Relaxed structures from a DFT study of Sn on C's site at the perfect 60° dislocation in C (Fd-3m)

They can include metastable forms and reference structures, such as a clean host or a free molecule. Learned potentials proposed many of the starting structures, and made any amorphous part.

The defect in the dipole's cell (C575Sn, charge +1, net moment 1 μB), relaxed in r2SCAN:
576
Lattice="12.0139 -12.4428 -0.6618 14.2418 12.4428 0.4701 0 0 10.0687" pbc="T T T"
C 15.64 -0.215 -0.065
C 16.983 0.384 -0.065
C 12.99 -10.64 0.027
C 14.513 -10.137 0.044
C 10.168 -2.404 0.028
C 14.455 -2.336 0.027
C 11.541 -1.85 -0.011
C 15.855 -1.785 0.034
C 10.159 -10.098 0.062
C 10.255 -8.559 0.1
C 14.615 -8.585 0.076
C 16.13 -8.092 0.108
C 11.711 -8.05 0.082
C 11.742 -6.507 0.091
C 16.144 -6.509 0.113
C 8.884 -6.012 0.148
C 13.19 -5.987 0.081
C 8.868 -4.511 0.131
C 13.152 -4.432 0.064
C 17.598 -4.373 0.134
C 10.263 -3.951 0.08
C 14.587 -3.901 0.063
C 7.421 -2.124 0.141
C 7.451 -6.495 0.222
C 17.634 -5.983 0.153
C 19.096 -3.798 0.176
C 18.967 -2.167 0.176
C 7.204 -0.685 0.197
C 6.019 -4.048 0.326
C 20.919 -1.64 0.322
C 4.587 -4.476 0.395
C 6.042 -2.592 0.36
C 25.527 -0.257 0.437
C 21.215 -0.113 0.382
C 22.723 0.322 0.443
C 3.34 -1.869 0.523
C 22.944 1.866 0.548
C 3.579 -0.316 0.632
C 0.777 0.255 0.64
C 5.086 0.115 0.695
C 20.22 2.578 0.707
C 20.242 4.034 0.739
C 21.676 4.463 0.672
C 5.443 1.657 0.755
C 18.809 6.481 0.844
C 19.057 0.662 0.865
C 7.197 2.145 0.905
C 18.838 2.105 0.92
C 7.138 3.768 0.885
C 8.645 4.344 0.936
C 17.386 4.497 0.933
C 8.62 5.944 0.921
C 17.376 5.999 0.917
C 10.326 1.78 1.044
C 11.752 2.335 1.045
C 16.066 2.409 1.039
C 11.65 3.892 1.003
C 15.983 3.949 0.986
C 13.092 4.425 1.001
C 13.065 5.978 0.986
C 10.114 6.491 0.957
C 14.518 6.499 0.975
C 14.561 8.042 0.987
C 10.141 8.078 0.964
C 11.668 8.576 0.998
C 16.019 8.551 0.968
C 11.809 10.132 1.041
C 16.127 10.094 1.009
C 9.226 -0.341 1.145
C 10.577 0.223 1.13
C 14.688 1.851 1.075
C 13.317 10.636 1.052
C 13.496 -0.258 1.18
C 17.849 -0.104 1.213
C 14.885 0.291 1.165
C 10.824 -10.625 1.297
C 12.309 -10.115 1.297
C 12.414 -8.568 1.329
C 13.899 -8.058 1.334
C 13.924 -6.502 1.342
C 10.991 -4.455 1.339
C 15.356 -4.41 1.339
C 12.404 -3.919 1.314
C 12.291 -2.362 1.269
C 16.703 -2.284 1.324
C 9.439 -1.921 1.283
C 13.687 -1.822 1.255
C 9.561 -8.036 1.379
C 9.591 -6.517 1.391
C 18.389 -6.508 1.437
C 11.021 -5.994 1.357
C 15.398 -5.984 1.356
C 8.164 -4.054 1.417
C 16.821 -3.859 1.361
C 8.126 -2.587 1.359
C 18.194 -1.669 1.363
C 6.731 -6.007 1.522
C 6.736 -4.532 1.534
C 19.872 -4.317 1.47
C 21.416 -3.818 1.544
C 21.519 -2.243 1.587
C 23.126 -1.769 1.637
C 20.517 0.521 1.592
C 3.896 -3.945 1.691
C 3.967 -2.428 1.74
C 5.368 -2.016 1.702
C 23.354 -0.226 1.688
C 24.866 0.271 1.707
C 22.285 2.412 1.841
C 7.13 -0.627 1.897
C 5.665 -0.5 1.935
C 1.436 -0.273 1.889
C 2.952 0.224 1.912
C 20.856 1.995 1.874
C 22.362 3.931 1.892
C 3.183 1.767 1.962
C 4.773 2.236 2.01
C 4.85 3.812 2.041
C 6.379 4.306 2.109
C 19.526 4.508 2.054
C 19.527 5.986 2.065
C 7.864 6.491 2.145
C 8.033 1.678 2.227
C 18.162 2.487 2.235
C 9.418 3.846 2.221
C 18.111 4.001 2.178
C 10.886 4.401 2.244
C 15.252 4.453 2.242
C 10.856 5.974 2.228
C 15.233 5.988 2.226
C 12.335 6.493 2.243
C 16.666 6.51 2.19
C 16.702 8.026 2.204
C 8.336 0.148 2.303
C 12.526 1.82 2.329
C 16.82 1.906 2.303
C 9.514 2.28 2.261
C 13.93 2.361 2.313
C 13.835 3.915 2.267
C 12.374 8.049 2.253
C 13.863 8.561 2.258
C 13.988 10.111 2.294
C 15.47 10.62 2.293
C 11.333 -0.288 2.422
C 12.719 0.259 2.407
C 17.095 0.363 2.439
C 12.988 -10.64 2.543
C 10.168 -2.406 2.55
C 14.471 -2.336 2.531
C 11.538 -1.851 2.51
C 15.899 -1.784 2.533
C 15.695 -0.223 2.455
C 10.153 -10.1 2.573
C 14.51 -10.134 2.56
C 10.252 -8.56 2.615
C 14.615 -8.583 2.592
C 11.71 -8.05 2.598
C 16.131 -8.089 2.624
C 11.741 -6.507 2.607
C 16.145 -6.505 2.628
C 13.19 -5.986 2.597
C 13.152 -4.431 2.579
C 17.602 -4.364 2.647
C 10.262 -3.954 2.602
C 14.589 -3.899 2.577
C 7.384 -2.046 2.571
C 7.449 -6.502 2.742
C 8.883 -6.018 2.674
C 17.637 -5.975 2.668
C 8.869 -4.519 2.659
C 19.107 -3.78 2.69
C 19.036 -2.155 2.66
C 6.022 -4.029 2.838
C 20.816 -1.658 2.831
C 4.59 -4.467 2.91
C 6.041 -2.555 2.862
C 25.525 -0.257 2.95
C 21.096 -0.124 2.874
C 22.685 0.319 2.941
C 3.349 -1.87 3.046
C 22.931 1.863 3.057
C 3.606 -0.322 3.165
C 5.187 0.116 3.233
C 0.773 0.255 3.154
C 20.221 2.54 3.238
C 21.673 4.453 3.191
C 5.476 1.659 3.277
C 20.238 4.014 3.262
C 7.193 2.14 3.422
C 7.139 3.771 3.403
C 8.641 4.35 3.448
C 17.384 4.507 3.438
C 8.613 5.965 3.43
C 17.375 6.005 3.425
C 18.811 6.487 3.358
C 18.873 2.03 3.525
C 16.064 2.411 3.54
C 11.648 3.891 3.519
C 15.983 3.95 3.492
C 13.091 4.424 3.518
C 13.065 5.977 3.502
C 10.109 6.497 3.472
C 14.518 6.498 3.493
C 14.562 8.042 3.504
C 10.131 8.083 3.479
C 11.659 8.577 3.511
C 16.02 8.55 3.486
C 11.787 10.13 3.544
C 16.132 10.094 3.53
C 10.53 0.22 3.636
C 10.316 1.775 3.558
C 14.687 1.851 3.581
C 11.748 2.331 3.562
C 13.31 10.636 3.561
C 9.137 -0.363 3.653
C 13.496 -0.257 3.682
C 14.882 0.29 3.664
C 10.821 -10.625 3.811
C 12.308 -10.116 3.812
C 12.413 -8.568 3.846
C 12.406 -3.92 3.829
C 12.292 -2.362 3.779
C 16.693 -2.291 3.818
C 9.42 -1.907 3.792
C 13.688 -1.823 3.76
C 18.18 -1.692 3.821
C 17.892 -0.146 3.772
C 13.898 -8.059 3.851
C 9.565 -8.036 3.897
C 9.594 -6.521 3.909
C 13.923 -6.503 3.859
C 11.023 -5.995 3.874
C 15.396 -5.985 3.872
C 10.993 -4.456 3.856
C 15.353 -4.412 3.853
C 8.145 -4.016 3.92
C 16.815 -3.863 3.871
C 8.09 -2.503 3.861
C 18.388 -6.506 3.952
C 6.732 -6.001 4.035
C 6.733 -4.523 4.046
C 19.868 -4.312 3.989
C 21.415 -3.815 4.068
C 21.521 -2.239 4.098
C 23.128 -1.768 4.139
C 3.904 -3.943 4.21
C 5.412 -2.008 4.228
C 23.345 -0.225 4.192
C 24.863 0.272 4.215
C 20.607 0.488 4.168
C 19.125 0.603 4.197
C 3.988 -2.422 4.262
C 1.433 -0.273 4.398
C 2.943 0.224 4.42
C 20.898 2.002 4.399
C 22.305 2.418 4.361
C 22.369 3.933 4.41
C 5.762 -0.535 4.514
C 3.181 1.768 4.473
C 4.774 2.24 4.523
C 4.85 3.813 4.555
C 6.379 4.309 4.624
C 19.522 4.517 4.566
C 19.528 5.992 4.578
C 18.124 2.574 4.733
C 9.417 3.841 4.734
C 18.091 4.04 4.68
C 10.856 5.973 4.742
C 15.235 5.986 4.743
C 7.863 6.493 4.66
C 16.669 6.505 4.708
C 16.707 8.025 4.722
C 8.032 1.655 4.755
C 12.527 1.82 4.843
C 16.791 1.93 4.796
C 9.513 2.271 4.776
C 13.933 2.36 4.827
C 13.837 3.913 4.783
C 10.885 4.399 4.758
C 15.256 4.448 4.758
C 12.335 6.492 4.757
C 12.374 8.049 4.765
C 13.863 8.561 4.771
C 13.987 10.111 4.803
C 15.467 10.62 4.804
C 11.334 -0.289 4.931
C 15.633 -0.214 4.948
C 8.389 0.105 4.891
C 12.722 0.26 4.913
C 16.978 0.382 4.914
C 14.453 -2.337 5.035
C 11.54 -1.85 5.022
C 15.855 -1.784 5.027
C 12.99 -10.64 5.059
C 10.159 -10.097 5.094
C 14.513 -10.136 5.076
C 10.255 -8.559 5.133
C 14.615 -8.585 5.109
C 16.13 -8.092 5.141
C 11.711 -8.05 5.115
C 11.741 -6.507 5.125
C 16.143 -6.509 5.145
C 13.19 -5.987 5.114
C 13.151 -4.432 5.096
C 10.263 -3.951 5.114
C 14.586 -3.9 5.091
C 10.168 -2.404 5.062
C 18.913 -2.162 5.116
C 8.883 -6.012 5.182
C 17.632 -5.983 5.183
C 8.868 -4.511 5.166
C 17.591 -4.374 5.161
C 19.08 -3.795 5.205
C 7.421 -2.124 5.176
C 7.204 -0.685 5.232
C 7.45 -6.496 5.256
C 4.587 -4.477 5.43
C 6.019 -4.048 5.361
C 6.043 -2.592 5.394
C 20.946 -1.631 5.365
C 21.215 -0.111 5.411
C 25.528 -0.257 5.463
C 22.724 0.323 5.472
C 3.34 -1.869 5.556
C 22.944 1.866 5.579
C 3.579 -0.316 5.666
C 5.086 0.115 5.729
C 0.778 0.255 5.669
C 20.218 2.573 5.74
C 21.675 4.462 5.705
C 5.443 1.657 5.789
C 20.241 4.031 5.774
C 19.025 0.664 5.872
C 7.197 2.145 5.938
C 7.137 3.768 5.915
C 8.621 5.942 5.937
C 18.809 6.48 5.878
C 18.834 2.104 5.954
C 11.651 3.892 6.035
C 15.984 3.945 6.017
C 8.644 4.343 5.958
C 13.092 4.424 6.034
C 17.385 4.496 5.967
C 13.066 5.977 6.018
C 17.375 5.998 5.952
C 10.114 6.491 5.986
C 14.518 6.498 6.009
C 14.561 8.042 6.019
C 10.142 8.078 5.994
C 11.67 8.576 6.023
C 16.019 8.551 6.001
C 11.812 10.131 6.049
C 16.127 10.094 6.041
C 10.327 1.779 6.077
C 14.687 1.85 6.104
C 11.753 2.334 6.078
C 16.066 2.404 6.064
C 13.319 10.635 6.07
C 17.974 -1.558 6.154
C 9.227 -0.342 6.179
C 13.494 -0.258 6.209
C 17.772 -0.064 6.165
C 10.578 0.222 6.164
C 14.88 0.293 6.189
C 10.83 -10.622 6.329
C 12.312 -10.115 6.329
C 12.406 -3.918 6.347
C 12.294 -2.361 6.3
C 16.644 -2.264 6.309
C 9.44 -1.921 6.318
C 13.692 -1.82 6.28
C 12.415 -8.568 6.363
C 13.898 -8.059 6.368
C 9.563 -8.035 6.413
C 9.592 -6.516 6.425
C 13.924 -6.502 6.375
C 11.022 -5.994 6.391
C 15.396 -5.987 6.39
C 10.992 -4.454 6.373
C 15.356 -4.41 6.372
C 16.82 -3.86 6.387
C 8.126 -2.587 6.394
C 18.387 -6.521 6.466
C 19.883 -4.394 6.497
C 8.164 -4.054 6.452
C 6.731 -6.008 6.556
C 6.736 -4.533 6.569
C 21.449 -3.828 6.586
C 21.647 -2.225 6.613
C 23.177 -1.773 6.648
C 20.544 0.518 6.637
C 3.896 -3.946 6.725
C 5.367 -2.016 6.736
C 23.379 -0.216 6.714
C 24.876 0.273 6.736
C 3.966 -2.428 6.775
C 7.13 -0.627 6.932
C 1.435 -0.274 6.921
C 2.951 0.224 6.945
C 20.856 1.995 6.908
C 22.29 2.415 6.875
C 22.363 3.932 6.925
C 5.664 -0.5 6.969
C 3.181 1.766 6.996
C 4.771 2.235 7.043
C 4.848 3.808 7.074
C 6.378 4.302 7.141
C 19.525 4.505 7.088
C 19.527 5.985 7.099
C 18.11 3.998 7.213
C 7.879 6.459 7.157
C 16.666 6.509 7.225
C 16.702 8.025 7.239
C 8.336 0.148 7.337
C 8.033 1.679 7.261
C 16.813 1.905 7.337
C 9.515 2.28 7.293
C 13.932 2.36 7.347
C 18.16 2.481 7.27
C 9.42 3.846 7.252
C 13.835 3.913 7.301
C 10.888 4.4 7.276
C 15.254 4.449 7.276
C 10.859 5.971 7.26
C 15.234 5.986 7.26
C 12.337 6.492 7.274
C 12.378 8.049 7.283
C 13.865 8.561 7.289
C 13.988 10.111 7.323
C 15.47 10.62 7.324
C 12.722 0.259 7.441
C 12.527 1.82 7.363
C 11.542 -1.851 7.544
C 11.335 -0.288 7.457
C 15.678 -0.216 7.487
C 17.061 0.372 7.459
C 12.988 -10.64 7.577
C 10.164 -10.09 7.608
C 14.508 -10.137 7.594
C 10.258 -8.555 7.649
C 14.612 -8.587 7.626
C 11.713 -8.047 7.632
C 11.743 -6.505 7.642
C 13.192 -5.985 7.632
C 13.154 -4.43 7.614
C 10.264 -3.954 7.637
C 14.592 -3.897 7.612
C 10.171 -2.405 7.584
C 14.468 -2.332 7.567
C 7.384 -2.046 7.605
Sn 19.229 -2.016 7.628
C 15.881 -1.77 7.564
C 16.125 -8.097 7.658
C 16.138 -6.522 7.663
C 8.884 -6.018 7.708
C 17.617 -6.005 7.702
C 8.87 -4.519 7.694
C 17.6 -4.417 7.688
C 19.121 -4.025 7.742
C 7.449 -6.502 7.776
C 4.589 -4.468 7.944
C 6.022 -4.029 7.872
C 6.041 -2.555 7.896
C 21.139 -1.573 7.903
C 21.23 -0.069 7.928
C 25.53 -0.257 7.984
C 22.734 0.357 7.981
C 3.347 -1.87 8.08
C 22.954 1.879 8.092
C 3.605 -0.322 8.2
C 0.774 0.255 8.189
C 21.673 4.453 8.226
C 5.186 0.116 8.267
C 5.475 1.658 8.311
C 20.22 2.537 8.275
C 20.238 4.012 8.296
C 7.14 3.768 8.438
C 18.81 6.487 8.393
C 7.193 2.139 8.456
C 15.983 3.948 8.53
C 8.645 4.346 8.483
C 17.384 4.504 8.474
C 8.623 5.948 8.466
C 13.066 5.977 8.537
C 17.375 6.004 8.46
C 10.117 6.489 8.507
C 14.518 6.498 8.527
C 14.561 8.042 8.538
C 10.151 8.073 8.515
C 11.674 8.574 8.546
C 16.02 8.551 8.521
C 10.316 1.776 8.593
C 14.687 1.851 8.62
C 18.872 2.021 8.561
C 11.749 2.331 8.596
C 16.064 2.406 8.583
C 11.649 3.89 8.554
C 13.092 4.423 8.553
C 11.814 10.129 8.581
C 16.129 10.094 8.564
C 13.318 10.635 8.596
C 9.138 -0.362 8.688
C 13.498 -0.257 8.722
C 10.531 0.221 8.67
C 14.882 0.293 8.707
C 10.826 -10.622 8.848
C 12.31 -10.115 8.848
C 12.296 -2.361 8.817
C 9.421 -1.907 8.826
C 13.693 -1.82 8.802
C 12.414 -8.568 8.881
C 13.898 -8.06 8.886
C 9.567 -8.034 8.931
C 9.595 -6.52 8.944
C 13.924 -6.503 8.894
C 11.024 -5.994 8.909
C 15.396 -5.989 8.908
C 10.994 -4.455 8.891
C 15.356 -4.413 8.891
C 12.408 -3.919 8.865
C 16.82 -3.87 8.917
C 8.09 -2.503 8.895
C 16.659 -2.282 8.898
C 17.85 -0.125 8.877
C 18.388 -6.522 8.993
C 19.881 -4.388 9.037
C 8.145 -4.016 8.954
C 6.732 -6.001 9.069
C 6.733 -4.523 9.08
C 21.444 -3.826 9.099
C 17.991 -1.609 9.098
C 3.904 -3.943 9.244
C 21.632 -2.225 9.161
C 23.167 -1.772 9.203
C 23.37 -0.217 9.238
C 20.634 0.493 9.208
C 19.132 0.595 9.233
C 3.987 -2.422 9.296
C 5.411 -2.008 9.262
C 24.872 0.274 9.256
C 1.432 -0.273 9.434
C 20.902 2.006 9.436
C 22.311 2.422 9.397
C 22.371 3.935 9.445
C 5.761 -0.534 9.548
C 2.942 0.224 9.455
C 3.18 1.767 9.508
C 4.772 2.238 9.558
C 4.848 3.809 9.591
C 19.522 4.516 9.6
C 19.528 5.992 9.612
C 18.092 4.038 9.715
C 6.378 4.303 9.662
C 7.879 6.461 9.718
C 16.669 6.505 9.743
C 8.032 1.656 9.79
C 9.513 2.272 9.813
C 18.125 2.57 9.773
C 9.417 3.842 9.773
C 13.837 3.914 9.819
C 10.887 4.398 9.795
C 15.256 4.449 9.794
C 10.858 5.97 9.779
C 15.235 5.986 9.778
C 12.336 6.492 9.794
C 12.378 8.048 9.805
C 16.706 8.026 9.757
C 13.864 8.561 9.809
C 13.986 10.111 9.845
C 15.466 10.62 9.842
C 8.389 0.105 9.925
C 12.528 1.82 9.88
C 16.791 1.932 9.857
C 13.933 2.36 9.865
C 11.334 -0.288 9.967
C 12.723 0.26 9.951
